Relaxed surfaces of Ta6B4C5 (C2/m)

Miller indices refer to the conventional cell with roughly a = 5.4 Å, b = 3.1 Å, c = 18.1 Å, beta = 97.6°. A slab's termination, or an adsorbate's site, needn't be the most stable one. Unless it was free, the lattice is the bulk crystal's, which may come from another functional.

A (001) slab (4 B, 5 C and 6 Ta atoms), relaxed in PBEsol:
15
Lattice="3.1114 0 0 -1.5557 2.6928 0 0 0 31.2137" pbc="T T F"
B 1.556 0.893 7.541
B 1.556 2.689 7.562
Ta 0 1.791 9.198
C 1.556 0.894 10.46
Ta 1.556 2.69 11.697
C 0 1.793 13.02
Ta 1.556 0.897 14.351
C 0 0 15.607
Ta 0 1.796 16.863
C 1.556 0.9 18.194
Ta 0 0.003 19.517
C 0 1.799 20.754
Ta 1.556 0.902 22.016
B 0 0.004 23.652
B 0 1.799 23.673
